Ca2CuS3 (P-6)

This crystal was derived from Ba2CuSe3 (P-6; itself a randomly generated crystal) by replacing Se by S, then replacing Ba by Ca.

Structure relaxed by PBE in the program VASP. Relaxed separately: the machine-learned potential PET-OMat-S.

Computing times, on virtual CPUs of a shared server
Method | k-points | One run
PBE (VASP) | 6×6×7 | 3.1 min on 2 CPUs
PET-OMat-S | n/a | under 1 s on 1 CPU
One run is the wall time to compute the 6-atom cell from scratch, at fixed geometry with those k-points, plus any analysis of its bands, orbitals and charges, which differs between methods.

A machine-learned potential finds that this structure, once disturbed, distorts and gains at least 221 meV per atom. The density of states is a broadened average over interpolated bands, and can be 20% or more from the value at the Fermi level itself. The formation energy's elemental references include the S8 molecule. The spins were started parallel, and another order may lie lower.

Property | Method and value
Formation energy (eV/atom) | PBE gives −1.081, PET-OMat-S gives −1.097
Spin moment per atom (μB) | PBE gives 0.16
Volume per atom (Å³) | PBE gives 27.65, PET-OMat-S gives 27.55
Density of states at E_F (states/eV per atom) | PBE gives 0.67

It has no band gap in PBE, and the states at the Fermi level are mainly S p and Cu d.

At 0 K, PET-OMat-S finds it unstable against strain.

The crystal is hexagonal (P-6). Its primitive cell in POSCAR format:
Ca2CuS3
1.0
6.8271 0 0
-3.4136 5.9125 0
0 0 4.1102
Cu S Ca
1 3 2
Direct
0 0 0.5
0.0638 0.3516 0.5
0.6484 0.7123 0.5
0.2877 0.9362 0.5
0.6667 0.3333 0.5
0.3333 0.6667 0